Relaxed structures from a DFT study of Si on Ga's site at the As core of the 90° Shockley partial in GaAs (F-43m)

They can include metastable forms and reference structures, such as a clean host or a free molecule. Learned potentials proposed many of the starting structures, and made any amorphous part.

The defect in the dipole's cell (As288Ga287Si, charge -2, net moment 1 μB), relaxed in r2SCAN:
576
Lattice="19.6274 -19.6999 0.0151 21.968 19.6999 -0.0305 0 0 16.0337" pbc="T T T"
Ga 22.717 -15.994 0.01
As 22.621 -13.536 0.01
Ga 17.994 -12.713 0.009
Ga 24.901 -12.673 0.008
As 10.974 -10.268 0.012
As 17.967 -10.252 0.009
As 24.874 -10.231 0.011
Ga 20.286 -9.433 0.012
Ga 27.175 -9.426 0.006
As 20.328 -6.977 0.014
As 27.196 -6.985 0.025
Ga 29.482 -6.161 0.031
Ga 8.594 -6.12 0.014
Ga 15.698 -6.143 0.006
Ga 22.646 -6.146 0.015
As 8.502 -3.661 0.016
As 15.823 -3.686 0.006
As 22.746 -3.696 0.029
As 29.547 -3.735 0.034
Ga 3.815 -2.867 0.007
Ga 18.184 -2.871 0.018
Ga 25.059 -2.853 0.034
As 18.517 -0.427 0.02
Ga 1.121 0.416 0.015
Ga 20.842 0.416 0.019
As 28.13 2.803 0.015
As 21.138 2.866 0.017
As 14.353 3.004 0.002
Ga 30.544 3.558 0.033
Ga 16.638 3.747 0.012
Ga 23.478 3.693 0.021
As 30.588 6.066 0.001
As 16.71 6.182 0.01
As 23.583 6.154 0.01
Ga 32.921 6.933 -0.018
Ga 19.005 6.988 0.005
Ga 25.917 6.967 0.013
As 19.024 9.436 -0.002
As 25.946 9.432 -0.001
Ga 14.435 10.2 0.005
Ga 21.323 10.262 -0.008
Ga 28.274 10.251 0.001
As 14.394 12.629 0.016
As 21.282 12.717 -0.021
As 28.246 12.719 -0.013
Ga 23.585 13.542 -0.019
Ga 31.857 -3.012 0.128
As 3.46 -0.414 0.076
As 25.315 -0.415 0.053
Ga 7.908 0.399 0.059
Ga 13.874 0.622 0.282
As 32.368 -0.623 0.494
Ga 11.634 0.613 1.313
As 34.662 -0.603 1.7
Ga 12.175 -6.055 1.944
As 12.235 -3.57 1.856
As 10.962 2.937 1.903
As 16.979 -16.819 1.997
Ga 19.279 -15.986 2.01
As 19.167 -13.532 2.011
As 26.042 -13.501 1.995
Ga 14.459 -12.754 2.008
Ga 21.471 -12.711 2.013
As 14.462 -10.268 2.006
As 21.439 -10.256 2.014
As 28.303 -10.25 2.001
Ga 30.607 -9.486 2.009
Ga 9.813 -9.4 2.021
Ga 16.795 -9.437 2.016
Ga 23.739 -9.421 2.019
As 30.6 -7.064 2.008
As 16.838 -6.968 2.025
As 23.772 -6.972 2.022
As 9.827 -6.904 2.013
Ga 19.176 -6.154 2.023
Ga 26.073 -6.141 2.028
As 5.028 -3.671 2.02
As 19.293 -3.696 2.038
As 26.176 -3.696 2.027
Ga 35.111 -3.003 1.955
Ga 21.629 -2.859 2.036
Ga 28.488 -2.88 2.048
Ga 14.677 -2.81 1.99
As 28.716 -0.429 2.005
Ga 17.486 0.406 2.05
Ga 39.303 0.429 1.959
As 4.235 2.873 1.999
As 17.711 2.863 2.017
As 24.621 2.87 2.03
Ga 34.133 3.556 1.976
Ga 20.018 3.692 2.024
Ga 27.009 3.658 2.029
Ga 6.487 3.757 1.964
Ga 13.203 3.83 1.975
As 20.127 6.15 2.011
As 27.08 6.134 2.018
As 34.093 6.064 1.979
As 13.262 6.253 2.002
Ga 29.435 6.92 2.019
Ga 8.698 7.019 1.954
Ga 15.573 6.984 2.011
Ga 22.439 6.98 2.013
As 15.579 9.418 2.013
As 22.472 9.441 2
As 29.462 9.417 2.002
Ga 17.87 10.242 1.999
Ga 24.789 10.267 2.001
As 17.825 12.687 1.982
As 24.761 12.73 1.99
Ga 20.113 13.522 1.98
Ga 27.08 13.566 1.994
As 20.017 15.973 1.964
Ga 22.293 16.814 1.969
As 21.984 19.272 1.978
Ga 32.898 -6.309 2.063
As 32.883 -3.901 2.123
Ga 7.346 -2.792 2.062
As 15.195 -0.398 2.072
As 21.898 -0.41 2.056
Ga 4.654 0.424 2.065
Ga 24.237 0.427 2.053
As 31.693 2.761 2.072
As 7.036 -0.336 2.206
Ga 31.041 0.367 2.266
As 11.746 -0.361 3.639
Ga 35.721 0.395 3.808
Ga 11.186 -2.752 3.917
As 38.112 -0.429 3.893
Ga 9.851 3.808 3.932
As 9.842 6.24 3.949
As 20.438 -16.823 4.013
Ga 22.727 -15.992 4.021
As 15.67 -13.549 4.007
As 22.617 -13.54 4.017
Ga 17.99 -12.721 4.013
Ga 24.906 -12.713 4.014
As 10.978 -10.271 4.019
As 17.968 -10.261 4.016
As 24.866 -10.266 4.018
Ga 27.158 -9.455 4.009
Ga 13.298 -9.395 4.002
Ga 20.286 -9.438 4.018
As 20.328 -6.982 4.023
As 27.164 -7.024 4.022
As 13.321 -6.904 3.985
Ga 29.463 -6.266 4.021
Ga 15.678 -6.113 4.028
Ga 22.64 -6.142 4.025
Ga 8.672 -6.007 4.023
As 29.483 -3.859 4.034
As 36.239 -3.76 3.983
As 22.763 -3.693 4.03
As 15.766 -3.646 4.043
As 8.698 -3.497 4.03
Ga 3.79 -2.879 4.013
Ga 18.148 -2.855 4.04
Ga 25.082 -2.855 4.035
As 3.452 -0.422 4.017
As 25.364 -0.412 4.043
Ga 1.136 0.421 3.993
As 35.408 2.842 3.963
As 14.275 2.879 3.966
As 21.143 2.868 4.03
As 7.569 3.002 3.994
Ga 16.576 3.678 4.013
Ga 23.482 3.701 4.03
Ga 37.738 3.688 3.962
As 16.679 6.132 4.012
As 30.593 6.077 4.048
As 23.592 6.165 4.017
Ga 32.931 6.929 3.994
Ga 12.132 7.029 4.009
Ga 18.98 6.958 4.012
Ga 25.928 6.984 4.016
As 19.009 9.411 4.001
As 12.126 9.455 4.013
As 25.968 9.456 4.004
Ga 14.44 10.199 4.024
Ga 21.309 10.247 4.003
Ga 28.302 10.291 3.999
As 14.421 12.621 4.041
As 21.267 12.703 3.989
As 28.307 12.779 3.991
Ga 16.684 13.493 3.991
Ga 23.571 13.529 3.989
As 23.463 15.984 3.977
Ga 18.856 16.819 3.954
Ga 31.742 -3.032 4.108
As 18.476 -0.41 4.109
Ga 14.041 0.401 4.058
Ga 20.813 0.419 4.077
Ga 27.718 0.355 4.078
As 28.144 2.813 4.054
Ga 30.564 3.578 4.092
Ga 8.071 0.613 4.293
As 31.335 -0.664 4.461
Ga 10.306 0.604 5.334
As 34.864 -0.469 5.88
Ga 39.256 0.415 5.92
As 10.936 2.929 5.912
As 16.955 -16.828 6.003
Ga 19.263 -15.999 6.014
As 19.158 -13.541 6.02
As 26.041 -13.498 6.031
Ga 14.497 -12.714 6.012
Ga 21.464 -12.719 6.023
As 21.432 -10.262 6.025
As 28.308 -10.25 6.009
As 14.481 -10.242 6.004
Ga 30.606 -9.46 6.033
Ga 9.814 -9.402 6.022
Ga 16.811 -9.427 6.019
Ga 23.732 -9.427 6.018
As 16.855 -6.966 6.019
As 23.764 -6.979 6.03
As 30.602 -7.036 6.049
As 9.825 -6.907 6.025
Ga 19.191 -6.152 6.029
Ga 26.066 -6.158 6.021
Ga 12.171 -6.057 6.008
As 5.003 -3.703 6.009
As 19.313 -3.698 6.029
As 26.159 -3.72 6.042
As 12.221 -3.568 6.009
Ga 21.651 -2.862 6.036
Ga 28.45 -2.891 6.011
Ga 35.091 -2.929 5.973
Ga 7.307 -2.813 6.012
As 28.954 -0.521 5.979
As 4.231 2.879 6.013
As 17.687 2.861 6.027
As 24.619 2.875 6.037
Ga 13.224 3.726 5.982
Ga 20.008 3.684 6.027
Ga 26.991 3.679 6.039
Ga 34.212 3.66 6.008
Ga 6.493 3.761 6.023
As 20.12 6.145 6.019
As 27.075 6.149 6.025
As 34.148 6.134 5.996
As 13.248 6.179 6.003
Ga 8.704 7.012 5.969
Ga 15.555 6.953 6.016
Ga 22.435 6.972 6.019
Ga 29.421 6.957 6.029
As 15.577 9.39 6.021
As 22.468 9.432 6.007
As 29.455 9.44 6.011
Ga 17.868 10.225 6.003
Ga 24.785 10.254 6.006
As 17.83 12.669 5.99
As 24.751 12.714 5.993
Ga 20.112 13.529 5.99
Ga 27.068 13.542 5.989
As 20.016 15.986 5.965
Ga 22.294 16.826 5.977
As 21.986 19.286 5.962
Ga 32.903 -6.277 6.053
As 32.88 -3.858 6.078
Ga 14.63 -2.782 6.069
As 6.753 -0.401 6.096
As 21.963 -0.417 6.05
Ga 4.475 0.415 6.054
Ga 17.297 0.417 6.102
Ga 24.291 0.425 6.052
As 31.895 2.781 6.089
As 14.906 -0.33 6.214
Ga 32.578 0.378 6.232
As 10.196 -0.386 7.641
Ga 10.81 -2.777 7.916
Ga 35.936 0.372 7.886
Ga 9.868 3.776 7.932
As 20.428 -16.824 8.022
Ga 22.717 -15.994 8.026
As 15.676 -13.536 8.02
As 22.621 -13.535 8.027
Ga 17.995 -12.712 8.027
Ga 24.901 -12.672 8.021
As 10.977 -10.263 8.03
As 17.97 -10.25 8.028
As 24.876 -10.229 8.024
Ga 13.308 -9.423 8.012
Ga 20.289 -9.43 8.031
Ga 27.176 -9.424 8.007
As 20.334 -6.973 8.041
As 27.199 -6.981 8.023
As 13.352 -6.947 7.992
Ga 29.487 -6.159 8.041
Ga 8.594 -6.12 8.03
Ga 15.7 -6.141 8.024
Ga 22.654 -6.142 8.042
As 36.247 -3.792 7.958
As 8.501 -3.661 8.033
As 15.825 -3.684 8.023
As 22.763 -3.69 8.048
As 29.558 -3.728 8.033
Ga 3.814 -2.866 8.024
Ga 18.187 -2.869 8.036
Ga 25.082 -2.849 8.042
As 18.523 -0.425 8.04
As 25.406 -0.413 8.042
As 38.243 -0.438 7.962
Ga 1.117 0.416 8.032
Ga 20.851 0.416 8.042
Ga 27.794 0.355 7.99
As 28.159 2.818 8.027
As 35.44 2.814 7.995
As 7.625 2.883 8.003
As 21.14 2.867 8.035
As 14.352 3.004 8.017
Ga 16.637 3.749 8.029
Ga 23.48 3.694 8.041
Ga 37.743 3.701 7.991
As 30.594 6.081 8.02
As 9.837 6.212 7.968
As 16.709 6.183 8.025
As 23.584 6.155 8.028
Ga 32.929 6.94 8.001
Ga 12.128 7.004 8.007
Ga 19.004 6.99 8.021
Ga 25.918 6.965 8.032
As 12.121 9.443 8.02
As 19.023 9.437 8.012
As 25.947 9.43 8.016
Ga 14.437 10.19 8.023
Ga 21.322 10.264 8.009
Ga 28.274 10.251 8.018
As 14.399 12.615 8.04
As 21.282 12.718 7.995
As 28.246 12.719 8.003
Ga 16.681 13.471 7.991
Ga 23.584 13.543 7.997
As 23.479 15.998 7.984
Ga 18.864 16.8 7.972
Ga 31.875 -3.015 8.125
As 3.457 -0.414 8.093
Ga 7.907 0.399 8.077
Ga 30.568 3.581 8.055
Ga 13.871 0.622 8.299
As 32.417 -0.629 8.492
Ga 11.632 0.612 9.33
As 34.682 -0.613 9.73
As 12.235 -3.57 9.873
As 10.961 2.936 9.92
As 16.979 -16.82 10.016
Ga 19.279 -15.985 10.027
As 19.17 -13.53 10.029
As 26.042 -13.499 10.011
Ga 14.463 -12.75 10.025
Ga 21.475 -12.707 10.03
As 14.465 -10.265 10.023
As 21.447 -10.251 10.033
As 28.299 -10.254 10.008
Ga 9.814 -9.399 10.039
Ga 16.798 -9.433 10.034
Ga 23.749 -9.415 10.033
As 16.84 -6.965 10.043
As 23.799 -6.965 10.05
As 9.826 -6.903 10.029
Ga 12.174 -6.054 9.961
Ga 19.179 -6.15 10.043
Ga 26.102 -6.12 10.019
As 5.027 -3.671 10.037
As 26.192 -3.68 10.05
Ga 35.131 -3.013 9.968
Ga 14.676 -2.81 10.005
Ga 39.294 0.427 9.979
As 4.235 2.875 10.016
As 17.712 2.864 10.032
As 24.633 2.868 10.043
Ga 34.141 3.562 9.995
Ga 20.018 3.694 10.039
Ga 6.487 3.758 9.981
Ga 13.205 3.822 9.994
As 27.086 6.127 10.033
As 34.099 6.068 9.997
As 13.268 6.243 10.023
As 20.127 6.151 10.026
Ga 29.438 6.922 10.041
Ga 8.7 7.012 9.969
Ga 15.577 6.98 10.03
Ga 22.44 6.981 10.03
As 15.585 9.414 10.031
As 22.473 9.441 10.016
As 29.462 9.418 10.02
Ga 17.875 10.24 10.017
Ga 24.789 10.268 10.017
As 17.834 12.686 10.002
As 24.761 12.73 10.005
Ga 20.12 13.524 9.999
Ga 27.08 13.566 10.011
As 20.015 15.975 9.981
Ga 22.291 16.817 9.986
As 21.979 19.274 9.996
Ga 30.598 -9.495 10.051
As 30.571 -7.038 10.09
Ga 32.915 -6.319 10.088
As 32.909 -3.927 10.107
As 19.302 -3.692 10.054
Ga 21.641 -2.853 10.051
Ga 28.513 -2.893 10.054
Ga 7.346 -2.792 10.079
As 15.195 -0.399 10.086
As 21.942 -0.407 10.063
As 28.799 -0.443 10.063
Ga 4.652 0.425 10.082
Ga 17.485 0.407 10.065
Ga 24.303 0.418 10.059
As 31.71 2.774 10.088
Ga 27.021 3.648 10.055
As 7.035 -0.336 10.222
Ga 31.15 0.366 10.281
As 11.746 -0.362 11.656
Ga 35.714 0.391 11.842
Ga 11.185 -2.753 11.933
As 38.108 -0.429 11.919
Ga 9.852 3.805 11.948
As 20.442 -16.818 12.03
Ga 22.732 -15.985 12.038
As 15.672 -13.55 12.024
As 22.627 -13.529 12.034
Ga 17.992 -12.72 12.03
Ga 24.918 -12.698 12.031
As 10.978 -10.271 12.036
As 17.972 -10.259 12.033
As 24.885 -10.241 12.035
Ga 27.193 -9.458 12.027
Ga 13.298 -9.394 12.019
Ga 20.29 -9.435 12.036
As 20.336 -6.978 12.04
As 27.23 -6.991 12.043
As 13.32 -6.903 12.001
Si 29.474 -6.222 12.046
Ga 15.675 -6.111 12.044
Ga 22.65 -6.136 12.043
Ga 8.671 -6.007 12.04
As 36.242 -3.763 12.006
As 22.772 -3.687 12.047
As 8.698 -3.497 12.046
Ga 3.788 -2.878 12.029
As 3.451 -0.421 12.033
Ga 1.135 0.424 12.01
As 35.406 2.84 11.984
As 14.278 2.872 11.983
As 21.146 2.869 12.042
As 7.569 3.002 12.011
Ga 16.578 3.676 12.03
Ga 23.487 3.697 12.044
Ga 37.736 3.687 11.982
As 16.683 6.131 12.031
As 9.843 6.238 11.966
As 23.594 6.162 12.031
Ga 32.932 6.929 12.012
Ga 12.136 7.014 12.026
Ga 18.984 6.957 12.029
Ga 25.93 6.981 12.03
As 12.138 9.443 12.03
As 19.013 9.41 12.018
As 25.969 9.454 12.018
Ga 14.453 10.192 12.044
Ga 21.312 10.248 12.02
Ga 28.302 10.291 12.017
As 21.273 12.703 12.006
As 28.306 12.779 12.008
Ga 16.698 13.494 12.009
Ga 23.574 13.531 12.006
As 23.462 15.985 11.993
Ga 18.858 16.821 11.974
As 29.528 -3.867 12.075
As 15.767 -3.645 12.058
Ga 31.838 -3.031 12.092
Ga 18.149 -2.852 12.053
Ga 25.091 -2.844 12.06
As 18.486 -0.408 12.117
As 25.41 -0.409 12.067
Ga 14.042 0.396 12.074
Ga 20.827 0.418 12.077
As 28.156 2.804 12.078
Ga 30.567 3.573 12.112
As 30.596 6.075 12.066
As 14.434 12.615 12.061
Ga 27.791 0.331 12.165
Ga 8.071 0.613 12.309
As 31.421 -0.708 12.386
Ga 10.306 0.603 13.351
As 34.864 -0.471 13.919
Ga 39.257 0.414 13.941
As 10.936 2.928 13.93
As 16.955 -16.827 14.021
Ga 19.264 -15.997 14.031
As 19.161 -13.539 14.037
As 26.041 -13.496 14.049
Ga 14.492 -12.718 14.028
Ga 21.468 -12.716 14.04
As 21.438 -10.258 14.041
As 28.305 -10.255 14.036
As 14.478 -10.245 14.02
Ga 30.598 -9.471 14.026
Ga 9.813 -9.403 14.04
Ga 16.809 -9.428 14.034
Ga 23.74 -9.423 14.039
As 16.851 -6.968 14.033
As 23.786 -6.974 14.038
As 30.576 -7.013 14.008
As 9.825 -6.908 14.042
Ga 19.186 -6.152 14.041
Ga 12.17 -6.057 14.025
As 5.003 -3.702 14.025
As 19.309 -3.699 14.042
As 12.221 -3.569 14.026
Ga 21.646 -2.861 14.05
Ga 35.102 -2.925 14.001
Ga 7.307 -2.813 14.029
As 4.231 2.881 14.03
As 17.688 2.86 14.043
Ga 34.2 3.65 14.026
Ga 13.227 3.717 13.997
Ga 20.01 3.682 14.041
Ga 6.494 3.761 14.039
As 20.122 6.143 14.035
As 34.143 6.126 14.013
As 13.255 6.168 14.016
As 27.074 6.15 14.04
Ga 8.706 7.004 13.988
Ga 15.559 6.951 14.034
Ga 22.438 6.97 14.034
Ga 29.421 6.954 14.046
As 15.582 9.389 14.043
As 22.47 9.431 14.024
As 29.455 9.438 14.027
Ga 17.874 10.223 14.021
Ga 24.786 10.253 14.022
As 17.84 12.668 14.006
As 24.752 12.714 14.01
Ga 20.119 13.531 14.006
Ga 27.068 13.542 14.007
As 20.015 15.987 13.985
Ga 22.294 16.827 13.994
As 21.988 19.288 13.981
Ga 32.914 -6.255 14.053
Ga 26.088 -6.133 14.069
As 32.886 -3.846 14.111
As 26.168 -3.703 14.067
Ga 14.63 -2.783 14.085
Ga 28.453 -2.842 14.074
As 28.984 -0.484 14.119
As 6.753 -0.401 14.112
As 21.955 -0.416 14.058
Ga 4.476 0.416 14.069
Ga 17.301 0.416 14.113
Ga 24.282 0.422 14.057
As 31.885 2.758 14.105
As 24.62 2.872 14.052
Ga 26.994 3.68 14.057
As 14.909 -0.331 14.229
Ga 32.553 0.343 14.215
As 10.197 -0.386 15.658
Ga 10.811 -2.776 15.933
Ga 35.942 0.379 15.906
Ga 9.868 3.776 15.949
As 20.429 -16.825 16.039
As 15.675 -13.536 16.036
Ga 13.305 -9.426 16.028
As 13.35 -6.949 16.008
As 36.245 -3.791 15.986
As 38.245 -0.438 15.984
Ga 27.668 0.337 15.97
As 35.438 2.816 16.012
As 7.625 2.883 16.019
Ga 37.741 3.703 16.007
As 9.837 6.212 15.987
Ga 12.13 7.003 16.008
As 12.122 9.442 16.015
Ga 16.679 13.472 15.997
As 23.48 15.998 16
Ga 18.862 16.799 15.994
